Relaxed structures: Si0.96875Ge0.03125/Si0.90625Ge0.09375 on Si0.5Ge0.5(001)

Each layer is strained to the substrate's lattice, and an alloy is one quasirandom cell.

A superlattice of the two layers (Ge4Si92), relaxed in r2SCAN:
96
Lattice="7.8362 0 0 0 7.8362 0 0 0 32.213" pbc="T T T"
Si 3.921 0.001 0.661
Si 3.919 3.918 0.666
Si 7.835 3.92 0.669
Si 7.833 7.835 0.664
Si 1.96 0 1.994
Si 5.876 0 2.006
Si 1.96 3.919 2.004
Si 5.876 3.919 2.007
Si 1.959 1.954 3.336
Si 5.877 1.959 3.346
Si 1.96 5.883 3.337
Si 5.876 5.877 3.347
Si 0.005 1.955 4.68
Si 3.913 1.955 4.681
Si 0.005 5.881 4.68
Si 3.913 5.881 4.681
Si 0.001 0 6.028
Si 3.917 0 6.029
Si 0.025 3.918 6.006
Si 3.893 3.918 6.007
Si 1.959 0 7.369
Si 5.877 0 7.37
Si 1.959 3.918 7.368
Ge 5.877 3.918 7.369
Si 5.877 1.934 8.731
Si 1.959 1.958 8.709
Si 1.959 5.878 8.709
Si 5.877 5.902 8.731
Si 0.004 1.955 10.057
Si 3.914 1.955 10.057
Si 0.004 5.881 10.058
Si 3.914 5.881 10.057
Si 0.006 0 11.401
Si 3.913 0 11.401
Si 0 3.918 11.392
Si 3.918 3.918 11.392
Si 1.959 -0.001 12.744
Si 5.877 -0.001 12.734
Si 1.959 3.918 12.733
Si 5.877 3.918 12.732
Si 1.959 1.961 14.077
Si 5.877 1.96 14.072
Si 1.96 5.875 14.078
Si 5.876 5.876 14.073
Si 3.92 1.96 15.412
Si 7.835 1.96 15.412
Si 3.92 5.875 15.412
Si 7.835 5.875 15.413
Si 3.921 0.002 16.746
Si 7.833 0 16.747
Si 3.919 3.916 16.751
Si 7.835 3.917 16.752
Si 1.96 0.002 18.076
Si 5.876 0 18.091
Si 1.96 3.916 18.087
Si 5.876 3.917 18.092
Si 1.959 1.953 19.424
Si 5.877 1.959 19.433
Si 1.96 5.882 19.414
Si 5.876 5.877 19.433
Si 0.005 1.954 20.764
Si 3.914 1.954 20.771
Si 0.01 5.881 20.761
Si 3.908 5.881 20.764
Si 0.005 0 22.109
Si 0.03 3.917 22.087
Si 3.888 3.922 22.095
Si 3.913 7.831 22.118
Ge 5.881 3.941 23.44
Si 5.882 7.815 23.442
Si 1.955 0.003 23.463
Si 1.955 3.915 23.462
Ge 5.878 1.933 24.838
Si 1.958 1.958 24.816
Si 1.934 5.878 24.793
Si 5.902 5.902 24.815
Si 0.03 1.955 26.188
Si 3.888 1.956 26.189
Si 0.005 5.882 26.166
Ge 3.913 5.882 26.166
Si 3.908 0.021 27.543
Si 0.005 3.922 27.512
Si 3.913 3.898 27.534
Si 0.01 7.834 27.521
Si 1.955 -0.001 28.877
Si 5.881 0.005 28.858
Si 1.955 3.92 28.867
Si 5.881 3.914 28.856
Si 1.953 1.962 30.209
Si 5.883 1.96 30.202
Si 1.959 5.875 30.21
Si 5.877 5.877 30.193
Si 3.92 1.961 31.538
Si 7.834 1.961 31.547
Si 3.922 5.876 31.539
Si 7.832 5.876 31.54
